Relaxed structures from a DFT study of interstitial Se inside the layer in free-standing monolayer MoSSe (Janus 2H)

They can include metastable forms and reference structures, such as a clean host or a free molecule. Learned potentials proposed many of the starting structures, and made any amorphous part.

A slab (Mo36S36Se37, charge +1, net moment 1 μB), relaxed in HSE06:
109
Lattice="19.289 0 0 -9.6445 16.7047 0 0 0 19" pbc="T T F"
Se -7.703 15.572 7.543
Se 4.656 15.687 7.749
Se 6.416 1.864 7.814
Se 9.645 1.867 7.794
Se 12.893 1.856 7.823
Se 4.817 4.62 7.827
Se 8.036 4.636 7.801
Se 11.257 4.633 7.799
Se 14.485 4.612 7.823
Se 1.617 4.718 7.811
Se -1.613 4.843 7.751
Se 3.237 7.439 7.79
Se 6.442 7.411 7.798
Se 9.645 7.414 7.798
Se 12.85 7.411 7.794
Se -3.235 7.474 7.778
Se 0.018 7.502 7.775
Se -4.823 10.201 7.775
Se -1.604 10.224 7.757
Se 1.61 10.216 7.761
Se 4.829 10.19 7.789
Se 8.055 10.208 7.825
Se 11.244 10.201 7.808
Se -6.381 12.934 7.826
Se 3.17 12.948 7.777
Se -3.18 12.972 7.757
Se -0.005 12.99 7.758
Se 6.383 12.952 7.824
Se -4.74 15.749 7.818
Se -1.599 15.78 7.776
Se 1.56 15.774 7.78
Se 3.164 1.825 7.91
Se 0.003 2.034 7.912
Se 9.627 13.027 7.896
Se 7.895 15.678 7.905
Se 16.211 1.782 7.963
Mo 0 11.144 9.447
Mo 4.831 2.771 9.525
Mo 8.042 2.784 9.487
Mo 11.259 2.778 9.484
Mo 14.486 2.773 9.525
Mo 3.225 5.617 9.499
Mo 6.436 5.564 9.49
Mo 9.649 5.56 9.482
Mo 12.866 5.559 9.483
Mo -3.229 5.656 9.491
Mo -0.002 5.707 9.495
Mo 8.043 8.337 9.488
Mo 11.251 8.339 9.485
Mo -4.83 8.369 9.469
Mo -1.607 8.402 9.458
Mo 1.622 8.397 9.465
Mo 4.835 8.352 9.479
Mo -3.198 11.133 9.455
Mo 3.195 11.113 9.466
Mo 6.408 11.107 9.498
Mo 9.668 11.122 9.521
Mo 12.882 11.081 9.494
Mo -4.736 13.868 9.479
Mo -1.594 13.908 9.455
Mo 1.575 13.903 9.459
Mo 4.722 13.862 9.496
Mo -3.16 16.701 9.494
Mo -0.015 16.703 9.471
Mo 3.141 16.676 9.492
Mo 18.021 0.736 9.627
Mo 1.631 2.974 9.577
Mo -1.571 3.206 9.555
Mo 7.929 13.812 9.574
Mo -7.906 13.896 9.554
Mo 6.093 16.464 9.554
Mo -6.326 16.562 9.554
Se -8.762 16.208 9.734
S 3.205 1.83 11.018
S 16.179 1.795 11.004
S 6.453 1.853 11.02
S 9.648 1.853 10.995
S 12.854 1.851 11.009
S 4.829 4.649 11.011
S 8.045 4.638 11.003
S 11.254 4.635 10.998
S 14.47 4.648 11.008
S 6.435 7.417 11.003
S 9.648 7.408 11.003
S 12.863 7.417 10.992
S -3.227 7.503 10.994
S 0.011 7.541 11
S 3.226 7.47 11
S -4.79 10.193 10.995
S -1.598 10.233 10.979
S 1.593 10.225 10.987
S 4.8 10.186 11.001
S 8.04 10.183 11.01
S 11.268 10.174 11.023
S -6.313 12.896 11.013
S 3.134 12.935 11.001
S 6.318 12.911 11.047
S -3.153 12.956 10.998
S -0.009 12.979 10.98
S 9.636 12.98 11.034
S -4.671 15.706 11.022
S -1.576 15.755 10.996
S 1.54 15.753 10.996
S -0.041 2.173 11.127
S 1.618 4.807 11.062
S -1.621 4.933 11.107
S 7.752 15.645 11.131
S 4.576 15.651 11.112
S -7.576 15.485 11.457

A slab (Mo36S36Se37), relaxed in HSE06:
109
Lattice="19.289 0 0 -9.6445 16.7047 0 0 0 19" pbc="T T F"
Se 9.649 1.849 7.644
Se 8.036 4.643 7.644
Se 11.262 4.643 7.644
Se 6.409 1.841 7.696
Se 12.889 1.841 7.696
Se 4.809 4.639 7.685
Se 14.489 4.639 7.684
Se -3.204 7.428 7.695
Se 0.005 7.412 7.707
Se 3.213 7.428 7.696
Se 6.426 7.44 7.685
Se 12.872 7.44 7.684
Se 9.648 7.453 7.696
Se -1.613 10.214 7.706
Se 1.622 10.215 7.707
Se 0.005 12.986 7.696
Se -1.613 15.762 7.685
Se 1.622 15.762 7.685
Se 3.177 1.835 7.839
Se 16.121 1.835 7.839
Se -1.589 4.602 7.777
Se 1.598 4.602 7.777
Se -4.844 10.239 7.777
Se 4.853 10.239 7.778
Se 8.038 10.255 7.839
Se 11.259 10.256 7.839
Se -3.25 13 7.777
Se 3.259 13 7.778
Se -4.859 15.751 7.839
Se 4.867 15.75 7.84
Se 0.005 1.783 7.96
Se -6.487 13.029 7.959
Se 6.496 13.028 7.96
Se 9.648 13.062 8.292
Se -8.095 15.741 8.293
Se 8.102 15.74 8.293
Mo 9.649 0.002 9.346
Mo 8.05 2.789 9.332
Mo 11.247 2.789 9.332
Mo 6.436 5.567 9.346
Mo 9.649 5.558 9.332
Mo 12.862 5.567 9.346
Mo 4.849 2.829 9.408
Mo 14.449 2.829 9.408
Mo -3.221 5.591 9.394
Mo 0.004 5.601 9.431
Mo 3.229 5.591 9.394
Mo -4.803 8.332 9.393
Mo 4.812 8.332 9.395
Mo 8.014 8.31 9.409
Mo 11.284 8.31 9.408
Mo -1.597 8.356 9.383
Mo 1.606 8.356 9.384
Mo -3.182 11.12 9.431
Mo 0.004 11.13 9.384
Mo 3.191 11.12 9.432
Mo -1.578 13.918 9.394
Mo 1.587 13.918 9.394
Mo -3.161 16.701 9.408
Mo 3.17 16.702 9.409
Mo 3.377 0.092 9.617
Mo 15.92 0.092 9.617
Mo -1.599 2.847 9.564
Mo 1.608 2.847 9.563
Mo 9.648 10.952 9.617
Mo -6.368 11.108 9.562
Mo 6.378 11.108 9.565
Mo -4.765 13.886 9.563
Mo 4.774 13.886 9.564
Mo 0.004 0.318 9.943
Mo -7.758 13.761 9.942
Mo 7.765 13.76 9.943
S 9.649 1.869 10.847
S 8.053 4.633 10.847
S 11.245 4.634 10.847
S 6.488 1.887 10.887
S 12.809 1.888 10.887
S 4.861 4.685 10.899
S 14.436 4.686 10.898
S -3.2 7.43 10.907
S 3.208 7.43 10.908
S 6.412 7.371 10.899
S 9.649 7.361 10.887
S 12.885 7.372 10.898
S 0.004 7.461 10.919
S -1.571 10.19 10.919
S 1.58 10.19 10.919
S 0.004 12.981 10.908
S -1.547 15.784 10.899
S 1.556 15.784 10.899
S 3.33 2.009 11.032
S 15.967 2.01 11.033
S -1.633 4.761 10.973
S 1.642 4.76 10.974
S 7.965 10.035 11.033
S 11.334 10.035 11.032
S -4.729 10.122 10.973
S 4.737 10.122 10.974
S -3.091 12.959 10.973
S 3.1 12.959 10.974
S -4.631 15.796 11.032
S 4.639 15.796 11.033
Se 9.648 14.847 11.055
S 0.004 2.205 11.273
S -6.123 12.818 11.272
S 6.131 12.817 11.274
S 9.648 12.458 11.356
S -7.572 16.044 11.356
S 7.581 16.046 11.356

A slab (Mo36S36Se37, net moment 2 μB), relaxed in HSE06:
109
Lattice="19.289 0 0 -9.6445 16.7047 0 0 0 19" pbc="T T F"
Se -7.672 15.566 7.54
Se -1.604 10.216 7.748
Se -3.169 12.966 7.747
Se -0.005 12.986 7.748
Se 6.418 1.87 7.816
Se 9.65 1.871 7.796
Se 12.898 1.854 7.827
Se 4.819 4.624 7.832
Se 8.039 4.642 7.806
Se 11.259 4.636 7.804
Se 14.488 4.607 7.827
Se 1.62 4.729 7.801
Se -1.608 4.829 7.755
Se 3.235 7.44 7.787
Se 6.443 7.416 7.803
Se 9.644 7.422 7.806
Se 12.849 7.412 7.796
Se -3.235 7.465 7.777
Se 0.015 7.497 7.771
Se -4.821 10.193 7.771
Se 1.604 10.21 7.754
Se 4.819 10.183 7.787
Se 8.049 10.219 7.832
Se 11.234 10.212 7.816
Se -6.36 12.925 7.813
Se 3.16 12.943 7.771
Se 6.359 12.938 7.801
Se 4.658 15.683 7.755
Se -4.729 15.75 7.813
Se -1.594 15.783 7.772
Se 1.563 15.774 7.777
Se 3.166 1.823 7.919
Se 0.024 2.023 7.926
Se 9.649 13.051 7.919
Se 7.905 15.672 7.926
Se 16.219 1.772 7.972
Mo -3.192 11.128 9.446
Mo -0.004 11.139 9.439
Mo -1.588 13.905 9.446
Mo 4.836 2.776 9.528
Mo 8.046 2.787 9.489
Mo 11.264 2.779 9.486
Mo 14.492 2.77 9.529
Mo -3.224 5.65 9.491
Mo 3.223 5.625 9.5
Mo 6.437 5.569 9.493
Mo 9.651 5.564 9.487
Mo 12.869 5.56 9.486
Mo 0 5.708 9.495
Mo 8.04 8.346 9.493
Mo 11.254 8.344 9.489
Mo -4.826 8.363 9.467
Mo -1.607 8.399 9.453
Mo 1.616 8.394 9.46
Mo 4.826 8.35 9.479
Mo -6.395 11.081 9.491
Mo 3.183 11.108 9.46
Mo 6.385 11.101 9.5
Mo 9.659 11.129 9.528
Mo -4.716 13.859 9.47
Mo 1.567 13.898 9.453
Mo 4.701 13.851 9.495
Mo -3.15 16.703 9.491
Mo -0.011 16.702 9.467
Mo 3.139 16.672 9.491
Mo 18.036 0.723 9.635
Mo 1.643 3.013 9.581
Mo -1.561 3.196 9.56
Mo 7.857 13.776 9.581
Mo -7.85 13.897 9.553
Mo 6.096 16.459 9.56
Mo -6.315 16.554 9.553
Se -8.753 16.19 9.748
S 3.203 1.827 11.01
S 12.858 1.846 11.009
S 16.185 1.792 11.007
S 6.457 1.853 11.02
S 9.652 1.852 10.994
S 8.047 4.641 11.005
S 11.258 4.637 11
S 14.475 4.646 11.009
S 4.828 4.655 11.012
S 6.431 7.423 11.005
S 9.649 7.416 11.005
S 12.866 7.42 10.994
S -3.224 7.498 10.992
S 0.007 7.542 10.997
S 3.219 7.475 11
S -4.781 10.188 10.99
S -1.597 10.228 10.973
S 1.584 10.222 10.981
S 4.781 10.179 11
S 8.027 10.196 11.012
S 11.268 10.186 11.02
S -6.278 12.887 11.014
S -3.14 12.949 10.99
S 3.117 12.927 10.997
S -0.012 12.974 10.973
S 9.664 13.017 11.011
S -4.655 15.698 11.014
S 1.539 15.747 10.992
S -1.57 15.751 10.99
S -0.021 2.169 11.126
S 1.619 4.829 11.076
S -1.615 4.926 11.107
S 6.272 12.888 11.076
S 4.571 15.64 11.107
S 7.755 15.639 11.126
S -7.531 15.484 11.46

A slab (Mo36S36Se37), relaxed in HSE06:
109
Lattice="19.289 0 0 -9.6445 16.7047 0 0 0 19" pbc="T T F"
Se -7.67 15.565 7.537
Se 6.419 1.868 7.819
Se 9.65 1.87 7.799
Se 12.898 1.854 7.829
Se 4.819 4.622 7.834
Se 8.039 4.641 7.808
Se 11.259 4.636 7.807
Se 14.488 4.608 7.829
Se 1.62 4.72 7.811
Se -1.609 4.832 7.759
Se 3.235 7.437 7.791
Se 6.444 7.416 7.806
Se 9.645 7.422 7.808
Se 12.85 7.413 7.799
Se -3.234 7.466 7.78
Se 0.017 7.495 7.774
Se -4.819 10.194 7.774
Se -1.603 10.216 7.752
Se 1.606 10.209 7.758
Se 4.822 10.184 7.791
Se 8.051 10.22 7.834
Se 11.237 10.212 7.819
Se -6.36 12.926 7.818
Se 3.162 12.943 7.774
Se 6.367 12.942 7.811
Se -3.17 12.967 7.751
Se -0.005 12.985 7.752
Se -4.73 15.75 7.818
Se 4.655 15.683 7.759
Se -1.594 15.781 7.774
Se 1.561 15.772 7.78
Se 3.168 1.822 7.916
Se 0.017 2.025 7.927
Se 9.65 13.051 7.916
Se 7.899 15.677 7.927
Se 16.216 1.774 7.975
Mo -0.003 11.138 9.443
Mo 4.835 2.774 9.53
Mo 8.046 2.787 9.491
Mo 11.263 2.779 9.489
Mo 14.491 2.77 9.532
Mo 3.225 5.621 9.503
Mo 6.438 5.567 9.496
Mo 9.651 5.564 9.489
Mo 12.869 5.561 9.489
Mo -3.225 5.652 9.494
Mo -0.001 5.706 9.498
Mo 4.827 8.35 9.482
Mo 8.042 8.346 9.496
Mo 11.254 8.343 9.491
Mo -4.825 8.365 9.471
Mo -1.606 8.398 9.457
Mo 1.618 8.393 9.464
Mo -6.393 11.082 9.494
Mo -3.191 11.127 9.45
Mo 3.185 11.107 9.464
Mo 6.389 11.102 9.503
Mo 9.66 11.131 9.53
Mo -4.717 13.86 9.474
Mo -1.588 13.905 9.45
Mo 1.569 13.896 9.457
Mo 4.702 13.852 9.498
Mo -3.149 16.7 9.494
Mo -0.012 16.701 9.471
Mo 3.137 16.672 9.494
Mo 18.033 0.725 9.641
Mo 1.638 2.989 9.583
Mo -1.564 3.196 9.563
Mo 7.875 13.792 9.583
Mo -7.854 13.897 9.556
Mo 6.095 16.461 9.563
Mo -6.318 16.558 9.556
Se -8.756 16.191 9.75
S 3.208 1.825 11.018
S 12.857 1.846 11.012
S 16.182 1.794 11.01
S 6.457 1.853 11.022
S 9.651 1.852 10.997
S 8.047 4.64 11.007
S 11.258 4.637 11.002
S 14.474 4.647 11.012
S 4.829 4.652 11.015
S 6.433 7.422 11.007
S 9.65 7.415 11.007
S 12.867 7.42 10.997
S -3.223 7.5 10.995
S 0.009 7.54 11.001
S 3.221 7.472 11.003
S -4.781 10.189 10.994
S -1.596 10.228 10.977
S 1.586 10.221 10.985
S 4.784 10.18 11.003
S 8.03 10.197 11.015
S 11.269 10.186 11.022
S -6.281 12.888 11.017
S -3.14 12.95 10.994
S 3.119 12.927 11.001
S -0.011 12.973 10.977
S 9.668 13.014 11.018
S -4.658 15.7 11.017
S 1.538 15.746 10.995
S -1.57 15.75 10.994
S -0.028 2.174 11.134
S 1.619 4.817 11.072
S -1.616 4.929 11.11
S 6.282 12.894 11.072
S 4.568 15.64 11.11
S 7.748 15.642 11.134
S -7.533 15.486 11.463

A slab (Mo36S36Se37, charge -1, net moment 3 μB), relaxed in r2SCAN+rVV10:
109
Lattice="19.4219 0 0 -9.7109 16.8198 0 0 0 19" pbc="T T F"
Se 10.088 12.596 7.445
Se 7.864 16.453 7.449
Se -7.918 15.988 7.608
Se 0.019 2.117 7.697
Se -6.251 12.973 7.695
Se 3.288 1.945 7.804
Se -4.765 15.892 7.803
Se 6.512 1.891 7.903
Se 16.101 1.973 7.884
Se 4.883 4.709 7.915
Se 14.542 4.695 7.949
Se -1.644 4.761 7.877
Se 1.642 4.768 7.861
Se 12.956 7.441 7.949
Se -3.23 7.479 7.924
Se 0.008 7.511 7.912
Se 3.246 7.504 7.938
Se -4.791 10.211 7.876
Se 11.378 10.151 7.885
Se -1.583 10.267 7.911
Se -3.142 13.054 7.86
Se 0.029 13.075 7.937
Se -1.573 15.891 7.914
Se 9.724 1.875 7.965
Se 12.928 1.867 7.985
Se 8.105 4.68 7.965
Se 11.323 4.668 7.983
Se 6.473 7.478 7.98
Se 9.7 7.458 7.985
Se 1.63 10.285 7.962
Se 4.843 10.282 8.023
Se 8.008 10.251 8.006
Se 3.234 13.069 8.023
Se 4.79 15.826 8.007
Se 1.62 15.883 7.98
Se 6.496 13.095 8.232
Se 9.255 14.688 8.52
Mo -0.036 0.241 9.28
Mo -7.903 13.866 9.276
Mo 3.278 0.024 9.425
Mo -1.606 2.872 9.519
Mo 1.628 2.859 9.489
Mo -6.408 11.189 9.517
Mo -4.803 13.996 9.487
Mo 9.704 0.003 9.649
Mo 16.142 0.083 9.561
Mo 4.86 2.813 9.567
Mo 8.092 2.802 9.638
Mo -3.239 5.628 9.62
Mo 0.001 5.634 9.577
Mo 3.24 5.619 9.6
Mo 6.473 5.599 9.65
Mo -4.837 8.397 9.62
Mo -1.612 8.413 9.614
Mo 1.609 8.405 9.634
Mo 9.762 11.133 9.559
Mo -3.213 11.2 9.576
Mo -0.009 11.206 9.634
Mo -1.606 14.012 9.6
Mo -3.226 16.818 9.566
Mo 12.928 0.005 9.683
Mo 11.321 2.806 9.673
Mo 14.551 2.854 9.652
Mo 9.709 5.597 9.673
Mo 12.952 5.608 9.663
Mo 4.829 8.381 9.673
Mo 8.087 8.389 9.683
Mo 11.367 8.369 9.653
Mo 3.194 11.188 9.703
Mo 1.581 14.008 9.672
Mo 6.399 11.143 9.79
Mo 4.757 13.986 9.79
Mo 7.76 13.826 10.221
S -8.155 15.848 10.758
S 3.205 1.832 11.01
S 0.025 1.898 10.992
S 9.888 13.04 11.008
S -6.438 13.089 10.988
S -4.903 15.875 11.009
S 8.144 16.06 11.012
S 6.442 1.85 11.112
S 16.221 1.922 11.095
S 4.832 4.645 11.131
S -1.598 4.68 11.103
S 1.613 4.659 11.081
S -3.221 7.484 11.148
S -0.01 7.462 11.139
S -4.839 10.293 11.102
S -1.636 10.277 11.139
S 11.394 10.283 11.094
S -3.252 13.084 11.079
S -1.654 15.879 11.13
S 9.69 1.865 11.179
S 12.95 1.887 11.191
S 8.079 4.655 11.179
S 11.332 4.673 11.195
S 14.585 4.698 11.179
S 3.203 7.438 11.166
S 6.461 7.448 11.193
S 9.728 7.467 11.192
S 12.981 7.477 11.179
S 1.564 10.247 11.188
S 4.766 10.183 11.246
S 8.156 10.266 11.184
S -0.049 13.071 11.165
S 3.109 13.052 11.246
S 1.588 15.887 11.193
S 4.875 15.946 11.185
S 6.111 12.872 11.555

A slab (Mo36S36Se37, charge -1, net moment 1 μB), relaxed in r2SCAN+rVV10:
109
Lattice="19.4219 0 0 -9.7109 16.8198 0 0 0 19" pbc="T T F"
Se 10.094 12.585 7.441
Se 7.857 16.465 7.445
Se -7.912 15.993 7.627
Se 0.018 2.119 7.716
Se -6.251 12.972 7.713
Se 3.289 1.946 7.826
Se -4.764 15.892 7.824
Se 6.512 1.891 7.927
Se 16.102 1.971 7.904
Se 4.883 4.708 7.938
Se -1.644 4.761 7.899
Se 1.642 4.768 7.884
Se -3.231 7.479 7.948
Se 0.008 7.511 7.935
Se -4.791 10.211 7.897
Se 11.376 10.152 7.903
Se -1.583 10.267 7.935
Se -3.143 13.054 7.882
Se -1.574 15.891 7.937
Se 9.723 1.875 7.988
Se 12.926 1.869 8.006
Se 8.104 4.679 7.988
Se 11.323 4.668 8.007
Se 14.542 4.694 7.971
Se 12.956 7.441 7.971
Se 3.245 7.504 7.96
Se 6.472 7.475 8.001
Se 9.7 7.455 8.006
Se 8.01 10.246 8.02
Se 1.63 10.285 7.983
Se 4.843 10.28 8.041
Se 0.029 13.074 7.959
Se 3.232 13.07 8.041
Se 4.787 15.831 8.021
Se 1.618 15.883 8
Se 6.489 13.091 8.226
Se 9.258 14.691 8.509
Mo -0.037 0.237 9.291
Mo -7.908 13.867 9.286
Mo 3.28 0.025 9.447
Mo -1.606 2.871 9.539
Mo 1.627 2.858 9.511
Mo -6.41 11.189 9.536
Mo -4.806 13.996 9.508
Mo 16.14 0.078 9.579
Mo 4.859 2.814 9.59
Mo -3.239 5.627 9.643
Mo 0.001 5.634 9.6
Mo 3.24 5.62 9.624
Mo -4.838 8.397 9.642
Mo -1.612 8.414 9.638
Mo 9.757 11.133 9.576
Mo -3.214 11.2 9.599
Mo -1.606 14.012 9.622
Mo -3.226 16.817 9.589
Mo 9.704 0.002 9.672
Mo 12.926 0.005 9.702
Mo 8.091 2.802 9.662
Mo 11.321 2.806 9.696
Mo 14.55 2.852 9.675
Mo 6.473 5.599 9.673
Mo 9.709 5.597 9.696
Mo 12.952 5.608 9.686
Mo 1.609 8.406 9.657
Mo 4.831 8.382 9.693
Mo 8.086 8.388 9.702
Mo 11.365 8.369 9.675
Mo -0.008 11.207 9.656
Mo 3.197 11.19 9.721
Mo 1.582 14.009 9.692
Mo 6.406 11.147 9.799
Mo 4.763 13.991 9.8
Mo 7.767 13.83 10.201
S -8.156 15.847 10.774
S 3.204 1.832 11.033
S 0.023 1.891 11.008
S 9.881 13.04 11.016
S -6.446 13.091 11.003
S -4.904 15.874 11.031
S 8.142 16.053 11.02
S 6.441 1.849 11.136
S 16.221 1.916 11.115
S -1.598 4.677 11.125
S 1.612 4.657 11.103
S -4.842 10.294 11.124
S 11.389 10.286 11.113
S -3.255 13.084 11.101
S 9.69 1.864 11.203
S 12.949 1.884 11.213
S 4.832 4.645 11.154
S 8.079 4.655 11.203
S 11.332 4.673 11.218
S 14.585 4.696 11.202
S 3.205 7.441 11.188
S 6.461 7.449 11.214
S -3.222 7.484 11.171
S -0.01 7.462 11.162
S 9.726 7.468 11.213
S 12.979 7.479 11.201
S -1.636 10.278 11.161
S 1.568 10.25 11.209
S 8.155 10.266 11.2
S -0.047 13.072 11.187
S -1.654 15.878 11.153
S 1.589 15.886 11.214
S 4.874 15.946 11.202
S 4.773 10.189 11.262
S 3.118 13.056 11.262
S 6.128 12.882 11.559

A slab (Mo36S36Se37, charge -1, net moment 1 μB), relaxed in r2SCAN+rVV10:
109
Lattice="19.4219 0 0 -9.7109 16.8198 0 0 0 19" pbc="T T F"
Se -7.753 15.687 7.519
Se -1.618 4.883 7.737
Se -1.62 10.299 7.732
Se 1.613 10.284 7.738
Se -3.207 13.067 7.735
Se -0.017 13.077 7.733
Se 4.682 15.78 7.736
Se 6.459 1.882 7.804
Se 9.719 1.881 7.785
Se 12.994 1.852 7.816
Se 14.608 4.638 7.821
Se 4.855 4.654 7.816
Se 8.103 4.669 7.795
Se 11.354 4.659 7.798
Se 1.634 4.755 7.792
Se -3.254 7.539 7.755
Se 3.258 7.489 7.772
Se 6.493 7.464 7.79
Se 9.719 7.466 7.795
Se 12.945 7.46 7.785
Se 0.017 7.554 7.758
Se -4.857 10.275 7.755
Se 4.855 10.253 7.772
Se 8.107 10.286 7.817
Se 11.315 10.282 7.804
Se -6.419 13.025 7.803
Se 3.179 13.03 7.758
Se 6.412 13.028 7.793
Se -4.782 15.869 7.805
Se -1.616 15.892 7.756
Se 1.56 15.873 7.759
Se 3.18 1.838 7.896
Se 0.003 2.056 7.911
Se 9.714 13.139 7.894
Se 7.947 15.786 7.918
Se 16.34 1.778 7.972
Mo -1.621 8.474 9.444
Mo -3.22 11.214 9.44
Mo -0.009 11.221 9.432
Mo -1.61 14.005 9.44
Mo 1.565 13.989 9.445
Mo 4.861 2.794 9.521
Mo 8.1 2.802 9.484
Mo 11.344 2.786 9.483
Mo 14.594 2.777 9.53
Mo 6.485 5.603 9.487
Mo 9.727 5.596 9.483
Mo 12.972 5.6 9.484
Mo -3.211 5.731 9.485
Mo 0.008 5.748 9.487
Mo 3.249 5.661 9.491
Mo -4.857 8.434 9.461
Mo 4.861 8.406 9.471
Mo 8.101 8.4 9.487
Mo 11.337 8.401 9.483
Mo 1.631 8.456 9.452
Mo -6.439 11.166 9.484
Mo 3.205 11.181 9.452
Mo 6.433 11.174 9.491
Mo 9.725 11.207 9.52
Mo 4.738 13.941 9.488
Mo -7.926 13.998 9.549
Mo -4.768 13.966 9.467
Mo 3.151 16.746 9.485
Mo -3.18 16.817 9.485
Mo -0.022 16.811 9.461
Mo 18.157 0.742 9.635
Mo 1.642 3.011 9.571
Mo -1.586 3.246 9.556
Mo 7.935 13.882 9.571
Mo 6.119 16.568 9.555
Mo -6.383 16.683 9.551
Se -8.84 16.312 9.735
S 3.22 1.843 11.017
S 12.95 1.83 11.005
S 16.303 1.799 11.014
S 6.495 1.866 11.019
S 9.718 1.859 10.995
S 4.862 4.684 11.011
S 8.107 4.668 11.006
S 11.352 4.659 11
S 14.607 4.686 11
S 3.243 7.524 10.998
S 6.479 7.471 11.003
S 9.723 7.463 11.005
S 12.963 7.473 10.995
S -3.24 7.577 10.996
S 0.01 7.601 10.992
S 4.817 10.249 10.998
S -4.817 10.271 10.992
S -1.612 10.311 10.974
S 1.593 10.295 10.979
S 8.085 10.264 11.01
S 11.347 10.259 11.018
S -6.341 12.984 11.015
S -3.176 13.048 10.991
S 3.136 13.013 10.993
S -0.023 13.064 10.974
S 9.73 13.101 11.019
S -4.707 15.821 11.015
S 1.535 15.842 10.994
S -1.592 15.859 10.994
S -0.028 2.205 11.127
S 1.634 4.85 11.065
S -1.62 4.983 11.111
S 6.331 12.981 11.063
S 4.594 15.734 11.111
S 7.799 15.743 11.12
S -7.597 15.597 11.481

A slab (Mo36S36Se37, charge -1, net moment 1 μB), relaxed in HSE06:
109
Lattice="19.289 0 0 -9.6445 16.7047 0 0 0 19" pbc="T T F"
Se -7.681 15.569 7.538
Se -1.608 10.229 7.743
Se -3.182 12.974 7.744
Se -0.017 12.986 7.743
Se 12.908 1.834 7.839
Se 6.416 1.869 7.82
Se 9.655 1.867 7.802
Se 4.823 4.622 7.836
Se 8.05 4.636 7.813
Se 11.28 4.624 7.817
Se 14.514 4.604 7.844
Se 1.625 4.731 7.806
Se -1.602 4.855 7.761
Se 3.239 7.439 7.788
Se 6.451 7.411 7.807
Se 9.655 7.413 7.813
Se 12.857 7.406 7.803
Se -3.231 7.491 7.769
Se 0.018 7.506 7.772
Se -4.826 10.203 7.771
Se 1.603 10.212 7.751
Se 4.821 10.179 7.788
Se 8.052 10.213 7.836
Se 11.236 10.209 7.82
Se -6.371 12.932 7.816
Se 3.155 12.937 7.772
Se 6.361 12.931 7.808
Se 4.645 15.664 7.759
Se -4.743 15.756 7.817
Se -1.605 15.784 7.771
Se 1.546 15.76 7.772
Se 3.157 1.826 7.92
Se 0.007 2.048 7.945
Se 9.645 13.05 7.918
Se 16.239 1.758 7.997
Se 7.887 15.671 7.951
Mo -1.609 8.421 9.45
Mo -3.197 11.138 9.444
Mo -0.009 11.143 9.435
Mo -1.599 13.906 9.444
Mo 4.832 2.774 9.53
Mo 8.046 2.781 9.492
Mo 11.267 2.764 9.494
Mo 14.492 2.757 9.548
Mo 3.229 5.627 9.502
Mo 6.444 5.564 9.497
Mo 9.664 5.556 9.493
Mo 12.885 5.561 9.495
Mo -3.183 5.703 9.496
Mo 0.012 5.719 9.498
Mo 4.83 8.347 9.479
Mo 8.048 8.339 9.497
Mo 11.261 8.342 9.493
Mo -4.822 8.377 9.468
Mo 1.62 8.401 9.458
Mo -6.397 11.089 9.492
Mo 3.18 11.102 9.459
Mo 6.385 11.091 9.503
Mo 9.66 11.127 9.53
Mo 4.697 13.836 9.498
Mo -4.727 13.865 9.47
Mo 1.55 13.889 9.45
Mo 3.12 16.619 9.496
Mo -3.159 16.701 9.492
Mo -0.022 16.693 9.468
Mo 1.637 3.013 9.585
Mo -1.575 3.231 9.573
Mo 7.861 13.77 9.586
Mo -7.861 13.902 9.555
Mo 6.068 16.45 9.572
Mo -6.33 16.56 9.556
Mo 18.026 0.737 9.651
Se -8.772 16.197 9.753
S 3.199 1.827 11.016
S 9.651 1.842 10.997
S 12.857 1.808 11.011
S 16.202 1.778 11.02
S 6.453 1.851 11.022
S 8.055 4.634 11.008
S 11.277 4.625 11.004
S 4.832 4.653 11.014
S 14.512 4.659 11.005
S 6.436 7.419 11.006
S 9.659 7.409 11.008
S 12.877 7.422 10.997
S -3.215 7.535 10.999
S 3.221 7.477 11
S 0.01 7.558 10.993
S -4.783 10.201 10.991
S -1.6 10.243 10.972
S 1.58 10.225 10.979
S 4.779 10.175 11
S 8.03 10.191 11.013
S 11.271 10.186 11.022
S -6.288 12.894 11.015
S 3.106 12.918 10.994
S -3.15 12.956 10.99
S -0.025 12.971 10.972
S 9.666 13.012 11.018
S -4.668 15.703 11.015
S -1.582 15.748 10.991
S 1.516 15.725 10.997
S -0.03 2.198 11.127
S 1.625 4.833 11.078
S -1.605 4.964 11.115
S 6.272 12.88 11.077
S 4.55 15.614 11.115
S 7.737 15.631 11.121
S -7.54 15.488 11.462
